Relaxed surfaces of Ge2VO6 (Cmmm)

Miller indices refer to the conventional cell with roughly a = 6.2 Å, b = 6.2 Å, c = 8.7 Å. A slab's termination, or an adsorbate's site, needn't be the most stable one. Unless it was free, the lattice is the bulk crystal's, which may come from another functional.

A (110) slab with O2H added as an adsorbate (Ge16HO50V8, net moment 1 μB), relaxed in r2SCAN+U with the first 24 atoms held:
75
Lattice="-8.8446 0 0 -4.4223 -8.7206 0 0 0 22.9461" pbc="T T F"
O -11.642 -5.825 5.945
O -7.22 -5.825 5.946
O -7.217 -2.896 5.946
O -2.796 -2.896 5.946
O -7.23 0 5.931
O -2.807 0 5.931
Ge -11.153 -7.284 6.921
Ge -6.731 -7.285 6.921
Ge -6.731 -4.361 6.907
Ge -2.309 -4.361 6.907
Ge -6.73 -1.436 6.922
Ge -2.308 -1.436 6.922
O -10.058 -5.812 7.718
O -5.636 -5.812 7.718
O -10.059 -2.907 7.721
O -5.637 -2.907 7.721
O -5.634 0 7.694
O -1.211 0 7.694
O -12.348 -7.301 8.292
O -7.925 -7.301 8.292
O -7.903 -4.36 8.272
O -3.48 -4.36 8.273
O -7.925 -1.418 8.292
O -3.503 -1.418 8.292
Ge -8.836 -8.715 9.133
V -8.862 -5.802 9.139
V -4.437 -5.797 9.128
V -8.854 -2.93 9.138
V -4.441 -2.918 9.129
Ge -8.837 -0.001 9.12
O -9.722 -7.279 9.986
O -5.287 -7.286 9.959
O -9.747 -4.372 10.031
O -5.314 -4.356 10.023
O -5.301 -1.431 9.972
O -0.869 -1.437 9.959
O -11.923 -8.712 10.492
O -7.486 -8.714 10.47
O -7.471 -5.806 10.512
O -3.078 -5.798 10.547
O -7.496 -2.934 10.522
O -3.067 -2.914 10.506
Ge -6.586 -7.25 11.326
Ge -6.639 -1.457 11.311
Ge -2.199 -1.455 11.297
Ge -11.06 -7.259 11.352
Ge -6.621 -4.39 11.425
Ge -2.229 -4.347 11.414
O -1.269 -0.013 12.102
O -10.124 -8.714 12.15
O -10.187 -5.812 12.245
O -5.654 -5.827 12.204
O -10.138 -2.895 12.181
O -5.746 -2.888 12.185
O -7.802 -7.3 12.698
O -7.815 -1.429 12.722
O -3.38 -1.409 12.711
O -12.26 -7.316 12.767
O -7.836 -4.429 12.84
O -3.468 -4.254 12.824
Ge -8.827 -0.004 13.344
Ge -8.785 -8.714 13.356
V -8.922 -5.801 13.633
V -4.536 -2.906 13.581
V -8.981 -2.876 13.682
V -4.537 -5.813 13.859
O -5.148 -7.34 14.405
O -4.932 -1.419 14.433
O -9.299 -7.307 14.462
O -5.31 -4.4 14.452
O -9.326 -1.333 14.499
O -9.488 -4.275 14.564
O -3 -5.769 14.878
O -3.706 -5.82 16.109
H -3.735 -6.776 16.293

A (110) slab with O added as an adsorbate (Ge16O49V8, net moment 2 μB), relaxed in r2SCAN+U with the first 24 atoms held:
73
Lattice="-8.8446 0 0 -4.4223 -8.7206 0 0 0 22.9461" pbc="T T F"
O -11.642 -5.825 5.945
O -7.22 -5.825 5.946
O -7.217 -2.896 5.946
O -2.796 -2.896 5.946
O -7.23 0 5.931
O -2.807 0 5.931
Ge -11.153 -7.284 6.921
Ge -6.731 -7.285 6.921
Ge -6.731 -4.361 6.907
Ge -2.309 -4.361 6.907
Ge -6.73 -1.436 6.922
Ge -2.308 -1.436 6.922
O -10.058 -5.812 7.718
O -5.636 -5.812 7.718
O -10.059 -2.907 7.721
O -5.637 -2.907 7.721
O -5.634 0 7.694
O -1.211 0 7.694
O -12.348 -7.301 8.292
O -7.925 -7.301 8.292
O -7.903 -4.36 8.272
O -3.48 -4.36 8.273
O -7.925 -1.418 8.292
O -3.503 -1.418 8.292
V -8.854 -5.794 9.132
V -4.439 -5.801 9.124
V -8.858 -2.914 9.143
V -4.441 -2.917 9.126
Ge -8.828 -0.005 9.146
Ge -4.424 -0.002 9.115
O -9.706 -7.286 9.958
O -5.31 -7.283 9.975
O -9.749 -4.355 10.029
O -5.316 -4.366 10.009
O -5.287 -1.432 9.954
O -0.889 -1.442 9.987
O -7.484 -5.77 10.539
O -3.073 -5.831 10.496
O -7.504 -2.884 10.498
O -7.483 -0.009 10.504
O -3.087 -0.018 10.479
O -3.069 -2.926 10.556
Ge -11.017 -7.279 11.324
Ge -6.662 -7.279 11.289
Ge -2.233 -1.45 11.345
Ge -2.236 -4.409 11.383
Ge -6.619 -4.266 11.405
Ge -6.549 -1.479 11.379
O -10.081 -8.708 12.13
O -5.682 -8.719 12.115
O -10.133 -5.827 12.169
O -5.727 -5.81 12.204
O -5.664 -2.896 12.171
O -10.168 -2.921 12.251
O -12.211 -7.282 12.745
O -7.787 -7.319 12.711
O -3.435 -4.465 12.809
O -7.814 -4.259 12.84
O -7.777 -1.413 12.756
O -3.378 -1.398 12.802
Ge -13.216 -8.711 13.353
Ge -8.847 -8.698 13.462
V -4.589 -5.77 13.547
V -8.841 -5.836 13.565
V -8.984 -2.898 13.604
V -4.235 -2.858 13.971
O -4.976 -7.253 14.389
O -9.37 -1.382 14.435
O -9.311 -7.339 14.538
O -5.164 -4.503 14.499
O -5.066 -1.403 14.453
O -9.428 -4.134 14.598
O -3.103 -2.985 15.048

A (110) slab with O2H added as an adsorbate (Ge16HO50V8, net moment 1 μB), relaxed in r2SCAN+U with the first 24 atoms held:
75
Lattice="-8.8446 0 0 -4.4223 -8.7206 0 0 0 22.9461" pbc="T T F"
O -11.642 -5.825 5.945
O -7.22 -5.825 5.946
O -7.217 -2.896 5.946
O -2.796 -2.896 5.946
O -7.23 0 5.931
O -2.807 0 5.931
Ge -11.153 -7.284 6.921
Ge -6.731 -7.285 6.921
Ge -6.731 -4.361 6.907
Ge -2.309 -4.361 6.907
Ge -6.73 -1.436 6.922
Ge -2.308 -1.436 6.922
O -10.058 -5.812 7.718
O -5.636 -5.812 7.718
O -10.059 -2.907 7.721
O -5.637 -2.907 7.721
O -5.634 0 7.694
O -1.211 0 7.694
O -12.348 -7.301 8.292
O -7.925 -7.301 8.292
O -7.903 -4.36 8.272
O -3.48 -4.36 8.273
O -7.925 -1.418 8.292
O -3.503 -1.418 8.292
V -8.851 -5.792 9.136
V -4.433 -5.801 9.119
V -8.858 -2.913 9.15
V -4.445 -2.91 9.126
Ge -8.838 -0.01 9.129
Ge -4.414 0 9.13
O -9.709 -7.282 9.979
O -5.291 -7.291 9.961
O -9.755 -4.357 10.026
O -5.306 -4.365 10.016
O -5.299 -1.428 9.955
O -0.879 -1.437 9.989
O -7.474 -5.794 10.512
O -3.047 -5.826 10.492
O -7.488 -2.914 10.505
O -3.086 -2.884 10.534
O -7.495 -0.018 10.487
O -3.073 -0.008 10.505
Ge -11.059 -7.3 11.302
Ge -6.604 -7.265 11.3
Ge -6.601 -4.328 11.413
Ge -2.261 -4.342 11.362
Ge -6.596 -1.48 11.358
Ge -2.21 -1.448 11.384
O -10.094 -8.716 12.126
O -5.676 -8.707 12.144
O -10.138 -5.805 12.198
O -5.691 -5.848 12.187
O -10.189 -2.919 12.228
O -5.677 -2.882 12.171
O -12.189 -7.293 12.749
O -7.801 -7.286 12.702
O -3.533 -4.451 12.7
O -7.815 -1.427 12.737
O -7.801 -4.348 12.812
O -3.362 -1.371 12.852
Ge -13.202 -8.706 13.378
Ge -8.853 -8.711 13.448
V -8.867 -5.849 13.431
V -4.549 -5.724 13.646
V -8.99 -2.904 13.707
V -4.48 -2.879 13.792
O -4.949 -7.242 14.417
O -5.38 -4.467 14.398
O -5.138 -1.411 14.436
O -9.299 -7.299 14.489
O -9.336 -1.355 14.492
O -9.38 -4.413 14.567
O -3.114 -3.39 14.957
H -10.927 -4.909 15.13
O -3.064 -4.797 15.225

A (110) slab with O2H added as an adsorbate (Ge16HO50V8, net moment 1 μB), relaxed in r2SCAN+U with the first 24 atoms held:
75
Lattice="-8.8446 0 0 -4.4223 -8.7206 0 0 0 22.9461" pbc="T T F"
O -11.642 -5.825 5.945
O -7.22 -5.825 5.946
O -7.217 -2.896 5.946
O -2.796 -2.896 5.946
O -7.23 0 5.931
O -2.807 0 5.931
Ge -11.153 -7.284 6.921
Ge -6.731 -7.285 6.921
Ge -6.731 -4.361 6.907
Ge -2.309 -4.361 6.907
Ge -6.73 -1.436 6.922
Ge -2.308 -1.436 6.922
O -10.058 -5.812 7.718
O -5.636 -5.812 7.718
O -10.059 -2.907 7.721
O -5.637 -2.907 7.721
O -5.634 0 7.694
O -1.211 0 7.694
O -12.348 -7.301 8.292
O -7.925 -7.301 8.292
O -7.903 -4.36 8.272
O -3.48 -4.36 8.273
O -7.925 -1.418 8.292
O -3.503 -1.418 8.292
V -8.852 -5.791 9.134
V -4.442 -5.802 9.129
V -8.861 -2.917 9.139
V -4.437 -2.925 9.129
Ge -8.836 -0.004 9.133
Ge -4.414 0 9.119
O -9.712 -7.284 9.955
O -5.3 -7.289 9.975
O -5.317 -4.366 10.022
O -9.743 -4.348 10.031
O -5.287 -1.435 9.96
O -0.878 -1.44 9.988
O -7.497 -5.787 10.524
O -3.061 -5.805 10.496
O -7.473 -2.913 10.514
O -3.078 -2.921 10.548
O -7.485 -0.007 10.467
O -3.078 -0.007 10.494
Ge -11.041 -7.265 11.289
Ge -6.641 -7.263 11.315
Ge -6.586 -1.47 11.327
Ge -2.222 -4.373 11.408
Ge -6.625 -4.328 11.426
Ge -2.215 -1.461 11.354
O -10.114 -8.703 12.101
O -10.132 -5.827 12.174
O -5.751 -5.828 12.19
O -10.191 -2.905 12.25
O -5.657 -2.896 12.205
O -1.284 -0.003 12.158
O -12.227 -7.308 12.698
O -7.815 -7.29 12.729
O -7.803 -1.418 12.697
O -3.462 -4.48 12.816
O -7.837 -4.291 12.843
O -3.43 -1.401 12.761
Ge -8.834 -8.71 13.35
Ge -8.781 -0.001 13.357
V -4.525 -5.806 13.568
V -8.927 -2.914 13.643
V -8.98 -5.84 13.679
V -4.533 -2.878 13.857
O -4.912 -7.287 14.437
O -5.178 -1.382 14.392
O -9.344 -7.376 14.494
O -5.271 -4.302 14.483
O -9.293 -1.405 14.466
O -9.476 -4.44 14.579
O -2.975 -2.929 14.843
O -3.598 -2.811 16.115
H -3.615 -3.736 16.409
